Relaxed structures: Pnma CoB(001) on P63mc CdS(10-10)

7 cells of CoB(001) on 4 of CdS(10-10), with [1-30] along [2-42-3]; the film is strained by +2.9% and +0.3% in the plane and −0.9% along its normal. The learned potential PET-MAD placed the film on the substrate, for up to three pairs of terminations. DFT then relaxed up to 6 Å on each side of the interface, with the rest of the substrate held and the rest of the film rigid, and the same atoms of each slab alone.

The interface (84 B, 48 Cd, 84 Co and 48 S atoms), relaxed in r2SCAN+rVV10:
264
Lattice="8.2985 6.7608 0 -8.2985 6.7608 0 0 0 44.8" pbc="T T F"
S -2.075 4.019 6.735
S 2.075 4.019 6.735
S -2.075 10.78 6.735
S 2.075 10.78 6.735
Cd -6.221 6.305 7.487
Cd -2.071 6.305 7.487
Cd 2.078 6.305 7.487
Cd 6.227 6.305 7.487
Cd 0 3.365 7.976
Cd -4.149 10.125 7.976
Cd 0 10.125 7.976
Cd 4.149 10.125 7.976
S 0.002 0.775 8.124
S -4.147 7.536 8.124
S 0.002 7.536 8.124
S 4.151 7.536 8.124
S -4.149 4.176 10.441
S 0 4.176 10.441
S 4.149 4.176 10.441
S 0 10.937 10.441
Cd -4.149 6.713 10.543
Cd 0 6.713 10.543
Cd 4.149 6.713 10.543
Cd 0 13.474 10.543
Cd -2.075 3.383 11.667
Cd 2.075 3.383 11.667
S -6.224 7.603 11.667
S -2.075 7.603 11.667
S 2.075 7.603 11.667
S 6.224 7.603 11.667
Cd -2.075 10.144 11.667
Cd 2.075 10.144 11.667
S -2.075 4.223 14.063
S 2.075 4.223 14.063
Cd -6.224 6.764 14.063
Cd -2.075 6.764 14.063
Cd 2.075 6.764 14.063
Cd 6.224 6.763 14.063
S -2.075 10.984 14.063
S 2.075 10.984 14.063
S 0 0.842 15.261
Cd -4.149 3.383 15.261
Cd 0 3.383 15.261
Cd 4.149 3.383 15.261
S -4.149 7.603 15.261
S 0 7.603 15.261
S 4.149 7.603 15.261
Cd 0 10.144 15.261
Cd 0 0.003 17.656
S -4.149 4.223 17.656
S 0 4.223 17.656
S 4.149 4.223 17.656
Cd -4.149 6.763 17.656
Cd 0 6.764 17.656
Cd 4.149 6.763 17.656
S 0 10.984 17.656
Cd -2.075 3.383 18.854
Cd 2.075 3.383 18.854
S -6.224 7.603 18.854
S -2.075 7.603 18.854
S 2.075 7.603 18.854
S 6.224 7.603 18.854
Cd -2.075 10.144 18.854
Cd 2.075 10.144 18.854
S -2.075 4.223 21.25
S 2.075 4.223 21.25
Cd -6.224 6.764 21.25
Cd -2.075 6.764 21.25
Cd 2.075 6.764 21.25
Cd 6.224 6.763 21.25
S -2.075 10.984 21.25
S 2.075 10.984 21.25
Cd -0.002 3.316 22.243
Cd -0.001 10.078 22.272
S -0.015 0.821 22.368
S 0.004 7.576 22.407
Cd -4.129 9.925 22.361
Cd -4.144 3.407 22.484
S -4.152 7.436 22.647
S 4.148 7.638 22.603
S -0.15 4.374 24.485
S 4.04 4.613 24.467
Cd 0.108 13.093 24.496
S 0.04 10.645 24.694
Cd -0.308 6.895 24.773
S -3.988 3.971 25.066
Cd 4.128 7.259 25.223
Cd 2.028 3.674 25.598
Cd -4.372 6.356 25.848
S -6.597 7.666 25.864
Cd -2.362 11.299 26.041
Cd 2.079 9.94 26.109
S -2.043 8.174 26.22
Cd -1.352 3.175 26.26
S 6.696 7.276 26.268
S 1.509 6.674 26.646
Co 0.9 2.146 27.711
Co -3.998 3.977 27.68
B -6.882 6.866 27.657
Co 3.079 7.794 27.7
Co -2.832 6.831 27.835
B -1.045 7.807 27.823
B 4.792 8.797 27.838
B 0.158 10.711 27.837
Co -0.549 12.592 27.777
B 2.643 2.997 27.919
B -2.212 4.927 27.852
Co 1.949 4.907 27.886
B 3.771 5.859 27.912
Co -1.627 9.745 27.859
B 1.24 12.012 28.414
B 3.696 4.224 28.532
Co 6.575 8.083 28.486
B -2.41 3.294 28.6
Co -5.203 6.159 28.642
B -1.165 6.154 28.591
Co 0.652 7.088 28.566
B 4.713 7.149 28.629
B 0.045 9.067 28.575
Co -0.505 4.185 28.666
Co 5.474 5.167 28.693
B -5.869 8.121 28.663
Co -3.988 9.001 28.707
Co 1.839 10.046 28.667
B -0.07 2.34 29.576
B -4.852 4.295 29.593
B 7.045 6.238 29.604
Co -7.649 7.157 29.586
B 2.264 8.158 29.619
Co 1.791 3.293 29.706
Co -2.975 5.193 29.669
B 1.086 5.245 29.658
Co 3.026 6.192 29.722
B -3.656 7.176 29.657
Co -1.777 8.099 29.701
Co 4.133 9.064 29.654
B -2.466 10.084 29.658
Co -0.585 11.015 29.677
B -1.02 1.06 30.531
Co -1.797 3.01 30.547
B 0.113 3.949 30.604
Co 4.151 4.009 30.593
B -4.628 5.877 30.609
Co -0.599 5.949 30.574
B 1.332 6.85 30.58
Co 5.355 6.94 30.568
Co -5.344 7.871 30.601
B -3.415 8.779 30.63
Co 0.572 8.819 30.566
B 2.482 9.765 30.582
B -2.23 11.698 30.621
Co 1.759 11.763 30.56
Co 0.57 2.082 31.534
Co -4.168 4 31.535
B -2.205 4.901 31.541
B -6.949 6.846 31.527
B 4.905 8.771 31.547
B 0.176 10.71 31.541
Co -0.594 12.73 31.531
B 2.539 2.981 31.555
Co 1.759 4.989 31.559
B 3.734 5.877 31.555
Co -2.979 6.897 31.561
B -1.019 7.803 31.555
Co 2.947 7.893 31.553
Co -1.777 9.812 31.559
B -2.49 3.339 32.505
Co -0.527 4.223 32.508
B 3.438 4.304 32.505
Co 5.401 5.189 32.508
Co -5.269 6.155 32.508
B -1.304 6.236 32.505
Co 0.659 7.121 32.508
B 4.623 7.202 32.505
Co 6.587 8.087 32.508
B -6.046 8.168 32.505
Co -4.083 9.053 32.508
B -0.119 9.134 32.505
Co 1.844 10.018 32.508
B 1.067 12.031 32.505
B -0.118 2.372 33.459
Co 1.844 3.259 33.455
B -4.86 4.304 33.459
Co -2.898 5.19 33.455
B 1.067 5.27 33.459
Co 3.03 6.156 33.455
B 6.995 6.236 33.459
Co -7.64 7.122 33.455
B -3.675 7.202 33.459
Co -1.712 8.088 33.455
B 2.253 8.167 33.459
Co 4.215 9.054 33.455
B -2.489 10.099 33.459
Co -0.527 10.985 33.455
B -1.02 1.049 34.416
Co -1.787 3.05 34.391
B 0.165 3.946 34.416
Co 4.141 4.016 34.391
B -4.577 5.878 34.416
Co -0.601 5.947 34.391
B 1.351 6.844 34.416
Co 5.326 6.913 34.391
Co -5.343 7.879 34.391
B -3.391 8.775 34.416
Co 0.584 8.845 34.391
B 2.536 9.741 34.416
B -2.206 11.673 34.416
Co 1.77 11.742 34.391
Co 0.591 2.081 35.369
B 2.49 2.997 35.363
Co -4.151 4.012 35.369
B -2.252 4.928 35.363
Co 1.777 4.978 35.369
B 3.675 5.894 35.363
B -6.994 6.86 35.363
Co -2.965 6.91 35.369
B -1.067 7.826 35.363
Co 2.963 7.876 35.369
B 4.861 8.792 35.363
Co -1.78 9.807 35.369
B 0.119 10.723 35.363
Co -0.594 12.705 35.369
B -2.46 3.324 36.329
Co -0.592 4.253 36.258
B 3.467 4.289 36.329
Co 5.336 5.219 36.258
Co -5.333 6.185 36.258
B -1.275 6.221 36.329
Co 0.594 7.15 36.258
B 4.653 7.187 36.329
Co 6.521 8.116 36.258
B -6.017 8.153 36.329
Co -4.148 9.082 36.258
B -0.089 9.118 36.329
Co 1.779 10.048 36.258
B 1.096 12.016 36.329
Co 1.841 3.262 37.269
Co -2.901 5.194 37.269
Co 3.026 6.16 37.269
Co -7.643 7.125 37.269
Co -1.716 8.091 37.269
Co 4.212 9.057 37.269
Co -0.53 10.989 37.269
B 0.088 2.286 37.564
B -4.654 4.218 37.564
B 1.274 5.184 37.564
B 7.201 6.149 37.564
B -3.468 7.115 37.564
B 2.459 8.081 37.564
B -2.283 10.013 37.564
B -1.065 1.068 38.109
Co -1.637 2.992 38.107
B 0.121 3.965 38.109
Co 4.291 3.958 38.107
B 6.048 4.931 38.109
B -4.621 5.897 38.109
Co -0.451 5.89 38.107
B 1.306 6.863 38.109
Co 5.476 6.856 38.107
Co -5.193 7.821 38.107
B -3.436 8.794 38.109
Co 0.734 8.787 38.107
B 2.492 9.76 38.109
Co 1.92 11.685 38.107

The strained slab of Pnma CoB(001) alone (84 B and 84 Co atoms), relaxed in r2SCAN+rVV10:
168
Lattice="8.2985 6.7608 0 -8.2985 6.7608 0 0 0 24" pbc="T T F"
Co 0.804 1.989 6.892
B 2.593 2.951 6.879
Co -3.937 3.921 6.893
B -2.148 4.882 6.879
Co 1.992 4.886 6.893
B 3.779 5.848 6.879
B -6.891 6.813 6.879
Co -2.751 6.818 6.893
B -0.964 7.78 6.879
Co 3.175 7.784 6.892
B 4.964 8.746 6.879
Co -1.567 9.716 6.892
B 0.223 10.677 6.879
Co -0.379 12.612 6.893
B -2.174 3.201 7.357
B 3.755 4.166 7.355
B -0.991 6.1 7.361
B 4.934 7.066 7.364
B -5.736 8.032 7.364
B 0.194 8.997 7.36
B 1.384 11.893 7.355
Co -0.425 4.178 7.67
Co 5.502 5.145 7.67
Co -5.167 6.111 7.67
Co 0.759 7.075 7.67
Co 6.686 8.04 7.67
Co -3.983 9.005 7.67
Co 1.945 9.972 7.67
B -0.063 2.342 8.661
Co 1.771 3.285 8.714
B -4.805 4.274 8.661
Co -2.971 5.217 8.714
B 1.124 5.239 8.661
Co 2.957 6.183 8.714
B 7.052 6.205 8.662
Co -7.713 7.149 8.714
B -3.618 7.17 8.662
Co -1.786 8.115 8.714
B 2.309 8.136 8.662
Co 4.142 9.08 8.714
B -2.434 10.069 8.661
Co -0.601 11.011 8.714
B -1.073 1.062 9.623
Co -1.78 3.04 9.583
B 0.113 3.959 9.623
Co 4.148 4.006 9.583
B 6.04 4.925 9.623
B -4.629 5.891 9.623
Co -0.594 5.938 9.583
B 1.299 6.857 9.623
Co 5.334 6.903 9.583
Co -5.336 7.869 9.583
B -3.443 8.788 9.623
Co 0.591 8.835 9.583
B 2.484 9.754 9.623
Co 1.777 11.733 9.583
Co 0.594 2.075 10.58
B 2.549 2.969 10.564
Co -4.148 4.006 10.58
B -2.193 4.901 10.564
Co 1.78 4.972 10.58
B 3.734 5.867 10.564
B -6.935 6.833 10.564
Co -2.962 6.904 10.58
B -1.008 7.799 10.564
Co 2.965 7.869 10.58
B 4.92 8.764 10.564
Co -1.777 9.801 10.58
B 0.178 10.696 10.564
Co -0.591 12.698 10.58
B -2.479 3.329 11.526
Co -0.515 4.213 11.528
B 3.449 4.295 11.526
Co 5.412 5.179 11.528
Co -5.257 6.145 11.528
B -1.293 6.226 11.526
Co 0.67 7.111 11.528
B 4.634 7.192 11.526
Co 6.598 8.077 11.528
B -6.035 8.158 11.526
Co -4.072 9.043 11.528
B -0.108 9.124 11.526
Co 1.856 10.008 11.528
B 1.078 12.021 11.526
B -0.107 2.363 12.479
Co 1.855 3.249 12.476
B -4.849 4.294 12.479
Co -2.887 5.18 12.476
B 1.079 5.26 12.479
Co 3.041 6.146 12.476
B 7.006 6.226 12.479
Co -7.629 7.112 12.476
B -3.663 7.192 12.479
Co -1.701 8.078 12.476
B 2.264 8.158 12.479
Co 4.226 9.044 12.476
B -2.478 10.089 12.479
Co -0.516 10.975 12.476
B -1.009 1.039 13.436
Co -1.775 3.04 13.411
B 0.176 3.937 13.436
Co 4.152 4.006 13.411
B -4.566 5.868 13.436
Co -0.59 5.937 13.411
B 1.362 6.834 13.436
Co 5.338 6.903 13.411
Co -5.332 7.869 13.411
B -3.38 8.766 13.436
Co 0.596 8.835 13.411
B 2.547 9.732 13.436
B -2.195 11.663 13.436
Co 1.781 11.732 13.411
Co 0.603 2.071 14.389
B 2.501 2.987 14.384
Co -4.139 4.003 14.389
B -2.241 4.919 14.384
Co 1.788 4.968 14.389
B 3.686 5.884 14.384
B -6.983 6.85 14.384
Co -2.954 6.9 14.389
B -1.056 7.816 14.384
Co 2.974 7.866 14.389
B 4.872 8.782 14.384
Co -1.768 9.797 14.389
B 0.13 10.713 14.384
Co -0.583 12.695 14.389
B -2.449 3.314 15.35
Co -0.58 4.243 15.279
B 3.478 4.279 15.35
Co 5.347 5.209 15.279
Co -5.322 6.175 15.279
B -1.264 6.211 15.35
Co 0.605 7.14 15.279
B 4.664 7.177 15.35
B -6.006 8.143 15.35
Co 6.533 8.106 15.279
Co -4.137 9.072 15.279
B -0.078 9.109 15.35
Co 1.791 10.038 15.279
B 1.107 12.006 15.35
Co 1.852 3.252 16.289
Co -2.89 5.184 16.289
Co 3.037 6.15 16.289
Co -7.632 7.115 16.289
Co -1.705 8.081 16.289
Co 4.223 9.047 16.289
Co -0.519 10.979 16.289
B 0.099 2.276 16.585
B -4.643 4.208 16.585
B 1.285 5.174 16.585
B 7.212 6.139 16.585
B -3.457 7.105 16.585
B 2.47 8.071 16.585
B -2.272 10.003 16.585
B -1.054 1.058 17.13
Co -1.626 2.982 17.127
Co 4.302 3.948 17.127
B 0.132 3.955 17.13
B -4.61 5.887 17.13
Co -0.44 5.88 17.127
Co 5.487 6.846 17.127
B 1.317 6.853 17.13
Co -5.182 7.812 17.127
B -3.425 8.785 17.13
Co 0.745 8.777 17.127
B 2.503 9.75 17.13
B -2.239 11.682 17.13
Co 1.931 11.675 17.127

The interface (84 B, 48 Cd, 84 Co and 48 S atoms), relaxed in r2SCAN+rVV10:
264
Lattice="8.2985 6.7608 0 -8.2985 6.7608 0 0 0 44.8" pbc="T T F"
S -2.075 4.019 6.663
S 2.075 4.019 6.663
S -2.075 10.78 6.663
S 2.075 10.78 6.663
Cd -6.221 6.305 7.415
Cd -2.071 6.305 7.415
Cd 2.078 6.305 7.415
Cd 6.227 6.305 7.415
Cd 0 3.365 7.904
Cd -4.149 10.125 7.904
Cd 0 10.125 7.904
Cd 4.149 10.125 7.904
S 0.002 0.775 8.052
S -4.147 7.536 8.052
S 0.002 7.536 8.052
S 4.151 7.536 8.052
S -4.149 4.176 10.369
S 0 4.176 10.369
S 4.149 4.176 10.369
S 0 10.937 10.369
Cd -4.149 6.713 10.472
Cd 0 6.713 10.472
Cd 4.149 6.713 10.472
Cd 0 13.474 10.472
Cd -2.075 3.383 11.596
Cd 2.075 3.383 11.596
S -6.224 7.603 11.596
S -2.075 7.603 11.596
S 2.075 7.603 11.596
S 6.224 7.603 11.596
Cd -2.075 10.144 11.596
Cd 2.075 10.144 11.596
S -2.075 4.223 13.991
S 2.075 4.223 13.991
Cd -6.224 6.764 13.991
Cd -2.075 6.764 13.991
Cd 2.075 6.764 13.991
Cd 6.224 6.763 13.991
S -2.075 10.984 13.991
S 2.075 10.984 13.991
S 0 0.842 15.189
Cd -4.149 3.383 15.189
Cd 0 3.383 15.189
Cd 4.149 3.383 15.189
S -4.149 7.603 15.189
S 0 7.603 15.189
S 4.149 7.603 15.189
Cd 0 10.144 15.189
Cd 0 0.003 17.585
S -4.149 4.223 17.585
S 0 4.223 17.585
S 4.149 4.223 17.585
Cd -4.149 6.763 17.585
Cd 0 6.764 17.585
Cd 4.149 6.763 17.585
S 0 10.984 17.585
Cd -2.075 3.383 18.782
Cd 2.075 3.383 18.782
S -6.224 7.603 18.782
S -2.075 7.603 18.782
S 2.075 7.603 18.782
S 6.224 7.603 18.782
Cd -2.075 10.144 18.782
Cd 2.075 10.144 18.782
S -2.075 4.223 21.178
S 2.075 4.223 21.178
Cd -6.224 6.764 21.178
Cd -2.075 6.764 21.178
Cd 2.075 6.764 21.178
Cd 6.224 6.763 21.178
S -2.075 10.984 21.178
S 2.075 10.984 21.178
Cd -4.175 9.939 22.246
Cd -0.005 3.37 22.341
S 0 7.628 22.316
S 4.145 7.696 22.269
Cd 0.007 10.145 22.267
S -0.003 0.841 22.355
Cd -4.144 3.487 22.472
S -4.153 7.446 22.63
S 4.277 4.203 24.57
Cd 0.238 6.582 24.563
Cd 4.377 6.721 24.57
S 0.042 11.116 24.574
S 0.217 4.119 24.724
Cd 8.167 6.862 24.779
S -4.123 4.266 24.917
Cd -4.215 6.765 25.395
S 2.243 7.741 25.647
S 6.153 7.876 25.842
Cd -1.94 10.146 25.77
Cd 1.909 10.253 25.951
Cd -1.938 3.716 26.128
S -1.678 7.242 26.075
S -6.553 7.877 26.218
Cd 2.455 4.335 26.281
B 2.188 7.881 27.534
Co -4.346 3.911 27.801
B -1.761 6.458 27.831
Co 5.322 7.301 27.79
Co -1.138 8.649 27.824
Co 1.435 2.663 27.933
Co 0.409 5.383 27.921
B 4.376 5.548 27.948
Co -5.582 6.468 27.864
B -7.447 7.42 27.89
B -0.409 3.508 28.034
Co -2.139 11.341 28.015
B 1.97 11.343 28
B -2.947 9.388 28.065
B -3.813 5.608 28.621
Co 1.565 9.445 28.621
B -2.806 2.596 28.677
Co 3.932 3.733 28.75
Co -1.927 4.619 28.662
B 6.798 6.448 28.737
Co 2.777 6.456 28.716
B 0.858 7.439 28.677
B -0.361 10.379 28.692
Co -0.732 1.672 28.753
B 1.982 4.514 28.773
Co -3.176 7.54 28.813
B -5.027 8.462 28.765
Co 0.434 12.403 28.75
B -3.644 3.931 29.647
Co -0.844 6.802 29.621
Co 3.849 8.643 29.639
B -0.1 8.782 29.616
B 2.289 2.97 29.733
B 1.087 5.865 29.715
B -4.817 6.835 29.699
Co -6.726 7.731 29.74
B 5.843 7.814 29.677
B -1.225 11.674 29.734
Co 0.309 3.834 29.821
Co -5.575 4.829 29.764
Co 5.045 5.85 29.787
Co -2.034 9.679 29.815
Co -2.087 2.889 30.619
B -1.293 4.899 30.645
Co -3.233 5.767 30.641
Co 1.495 7.736 30.628
B 2.28 9.713 30.618
Co 0.313 10.592 30.645
B -0.107 1.979 30.668
B 4.638 3.962 30.684
Co 2.651 4.813 30.692
B 3.431 6.838 30.65
Co 7.412 6.758 30.676
B -2.471 7.79 30.677
Co -4.428 8.719 30.689
B 1.086 12.617 30.666
B 0.804 0.669 31.622
Co -4.343 3.629 31.614
B -0.419 3.565 31.649
B 4.337 5.52 31.641
Co 0.37 5.608 31.627
Co -5.528 6.542 31.636
B -1.563 6.473 31.595
Co 5.12 7.541 31.634
B 3.174 8.411 31.59
Co -0.784 8.456 31.623
B -2.752 9.38 31.647
B 1.985 11.286 31.62
Co -1.976 11.39 31.647
Co 1.571 2.663 31.653
Co -0.799 1.722 32.57
B -2.761 2.608 32.573
Co 3.943 3.654 32.57
B 1.981 4.54 32.573
Co -1.984 4.619 32.57
B -3.946 5.505 32.573
B 6.723 6.471 32.573
Co 2.758 6.551 32.57
B 0.796 7.437 32.573
Co -3.17 7.517 32.57
B -5.132 8.403 32.573
Co 1.572 9.448 32.57
B -0.39 10.335 32.573
Co 0.387 12.346 32.57
B 2.267 2.963 33.541
Co 0.306 3.85 33.545
B -3.66 3.929 33.541
Co -5.621 4.815 33.545
Co 5.048 5.781 33.545
B 1.082 5.861 33.541
Co -0.879 6.747 33.545
B -4.846 6.827 33.541
Co -6.807 7.713 33.545
B 5.824 7.793 33.541
Co 3.863 8.679 33.545
B -0.104 8.758 33.541
Co -2.065 9.645 33.545
B -1.289 11.656 33.541
B -0.105 1.996 34.482
Co -2.071 2.889 34.485
B 4.637 3.928 34.482
Co 2.671 4.82 34.485
B -1.291 4.893 34.482
Co -3.256 5.786 34.485
B 3.451 6.825 34.482
Co 7.413 6.752 34.485
Co 1.486 7.718 34.485
B -2.476 7.791 34.482
Co -4.442 8.684 34.485
B 2.266 9.723 34.482
Co 0.3 10.615 34.485
B 1.08 12.62 34.482
B 0.805 0.677 35.446
Co 1.57 2.679 35.442
Co -4.358 3.645 35.442
B -0.38 3.575 35.446
B 4.362 5.507 35.446
Co 0.384 5.577 35.442
Co -5.543 6.542 35.442
B -1.566 6.472 35.446
Co 5.126 7.508 35.442
B 3.176 8.404 35.446
Co -0.801 8.474 35.442
B -2.751 9.37 35.446
B 1.991 11.301 35.446
Co -1.987 11.371 35.442
Co -0.831 1.701 36.336
Co 3.911 3.633 36.336
Co -2.017 4.598 36.336
Co 2.725 6.53 36.336
Co -3.202 7.496 36.336
Co 1.54 9.428 36.336
Co 0.354 12.325 36.336
B -2.793 2.594 36.426
B 1.949 4.525 36.426
B -3.978 5.491 36.426
B 6.691 6.457 36.426
B 0.764 7.423 36.426
B -5.164 8.389 36.426
B -0.422 10.32 36.426
B 2.229 2.946 37.415
Co 0.281 3.844 37.416
B -3.699 3.912 37.415
Co -5.647 4.81 37.416
B 1.043 5.844 37.415
Co 5.023 5.776 37.416
Co -0.905 6.742 37.416
B -4.884 6.81 37.415
Co -6.832 7.708 37.416
B 5.785 7.776 37.415
B -0.142 8.741 37.415
Co 3.837 8.673 37.416
Co -2.09 9.639 37.416
B -1.328 11.639 37.415
B -0.078 2.007 38.138
B 4.663 3.938 38.138
B -1.264 4.904 38.138
B -7.191 5.87 38.138
B 3.478 6.836 38.138
B -2.45 7.802 38.138
B 2.292 9.733 38.138
Co -1.928 2.942 38.168
Co 2.814 4.873 38.168
Co -3.113 5.839 38.168
Co 7.556 6.805 38.168
Co 1.629 7.771 38.168
Co -4.299 8.737 38.168
Co 0.443 10.668 38.168

The strained slab of Pnma CoB(001) alone (84 B and 84 Co atoms), relaxed in r2SCAN+rVV10:
168
Lattice="8.2985 6.7608 0 -8.2985 6.7608 0 0 0 24" pbc="T T F"
B 0.74 0.655 6.948
Co 1.465 2.64 6.882
B -0.445 3.553 6.948
Co 0.28 5.538 6.882
B 4.297 5.485 6.948
Co -5.647 6.504 6.882
B -1.631 6.45 6.948
Co 5.022 7.469 6.882
Co -0.906 8.435 6.882
B 3.111 8.382 6.948
B -2.816 9.348 6.948
Co 3.836 10.367 6.882
Co -2.091 11.333 6.882
B 1.926 11.279 6.948
B -2.695 2.637 7.603
B 2.047 4.568 7.603
B -3.881 5.534 7.603
B 6.789 6.5 7.603
B 0.861 7.466 7.603
B -5.066 8.432 7.603
B -0.324 10.363 7.603
Co -0.746 1.741 7.667
Co 3.996 3.673 7.667
Co -1.931 4.638 7.667
Co 2.811 6.57 7.667
Co -3.117 7.536 7.667
Co 1.625 9.467 7.667
Co 0.44 12.365 7.667
B 2.311 2.985 8.625
B -3.616 3.951 8.624
B 1.126 5.883 8.625
B -4.802 6.848 8.625
B 5.868 7.814 8.625
B -0.06 8.78 8.625
B -1.245 11.677 8.625
Co 0.349 3.875 8.72
Co -5.579 4.841 8.72
Co 5.091 5.807 8.72
Co -0.837 6.773 8.72
Co -6.764 7.739 8.72
Co 3.905 8.704 8.72
Co -2.022 9.67 8.72
B -0.093 2.006 9.608
Co -2.057 2.896 9.584
B 4.649 3.937 9.608
Co 2.685 4.828 9.584
B -1.279 4.903 9.608
Co -3.242 5.794 9.584
B 3.463 6.835 9.608
Co 7.427 6.759 9.584
Co 1.5 7.725 9.584
B -2.464 7.801 9.608
Co -4.428 8.691 9.584
B 2.278 9.732 9.608
Co 0.314 10.623 9.584
B 1.092 12.63 9.608
B 0.807 0.682 10.576
Co 1.593 2.69 10.581
B -0.379 3.579 10.576
Co -4.334 3.656 10.581
B 4.364 5.511 10.576
Co 0.408 5.588 10.581
B -1.564 6.477 10.576
Co -5.52 6.554 10.581
Co 5.15 7.519 10.581
B 3.178 8.409 10.576
Co -0.778 8.485 10.581
B -2.749 9.374 10.576
B 1.992 11.306 10.576
Co -1.963 11.383 10.581
Co -0.787 1.727 11.512
B -2.749 2.613 11.516
Co 3.955 3.659 11.512
B 1.993 4.545 11.516
Co -1.972 4.625 11.512
B -3.934 5.511 11.516
B 6.735 6.477 11.516
Co 2.77 6.556 11.512
B 0.808 7.443 11.516
Co -3.158 7.522 11.512
B -5.12 8.408 11.516
Co 1.584 9.454 11.512
B -0.378 10.34 11.516
Co 0.399 12.351 11.512
B 2.279 2.969 12.484
B -3.648 3.935 12.484
Co 0.318 3.855 12.487
Co -5.609 4.821 12.487
Co 5.06 5.787 12.487
B 1.094 5.866 12.484
B -4.834 6.832 12.484
Co -0.867 6.752 12.487
Co -6.795 7.718 12.487
B 5.836 7.798 12.484
Co 3.875 8.684 12.487
B -0.092 8.764 12.484
Co -2.053 9.65 12.487
B -1.277 11.661 12.484
B -0.093 2.001 13.424
Co -2.059 2.894 13.427
B 4.649 3.933 13.424
Co 2.683 4.826 13.427
B -1.279 4.899 13.424
Co -3.245 5.792 13.427
B 3.463 6.83 13.424
Co 7.425 6.757 13.427
Co 1.498 7.723 13.427
B -2.464 7.796 13.424
Co -4.43 8.689 13.427
B 2.278 9.728 13.424
Co 0.312 10.621 13.427
B 1.092 12.625 13.424
B 0.817 0.683 14.388
Co 1.582 2.684 14.385
B -0.368 3.58 14.388
Co -4.346 3.65 14.385
B 4.374 5.512 14.388
Co 0.396 5.582 14.385
Co -5.531 6.548 14.385
B -1.554 6.478 14.388
Co 5.138 7.513 14.385
B 3.188 8.409 14.388
Co -0.789 8.479 14.385
B -2.739 9.375 14.388
B 2.003 11.307 14.388
Co -1.975 11.377 14.385
Co -0.819 1.706 15.279
Co 3.923 3.638 15.279
Co -2.005 4.604 15.279
Co 2.737 6.535 15.279
Co -3.19 7.501 15.279
Co 1.552 9.433 15.279
Co 0.366 12.33 15.279
B -2.781 2.599 15.369
B 1.961 4.531 15.369
B -3.967 5.497 15.369
B 6.703 6.462 15.369
B 0.775 7.428 15.369
B -5.152 8.394 15.369
B -0.41 10.326 15.369
B 2.241 2.952 16.358
Co 0.293 3.85 16.358
B -3.687 3.918 16.358
Co -5.635 4.816 16.358
B 1.055 5.849 16.358
Co 5.035 5.781 16.358
Co -0.893 6.747 16.358
B -4.872 6.815 16.358
Co -6.82 7.713 16.358
B 5.797 7.781 16.358
B -0.13 8.747 16.358
Co 3.849 8.679 16.358
Co -2.078 9.645 16.358
B -1.316 11.644 16.358
B -0.067 2.012 17.081
Co -1.916 2.947 17.111
B 4.675 3.944 17.081
B -1.252 4.909 17.081
Co 2.826 4.879 17.111
Co -3.102 5.845 17.111
B -7.18 5.875 17.081
B 3.49 6.841 17.081
Co 7.568 6.811 17.111
B -2.438 7.807 17.081
Co 1.641 7.776 17.111
Co -4.287 8.742 17.111
B 2.304 9.739 17.081
Co 0.455 10.674 17.111
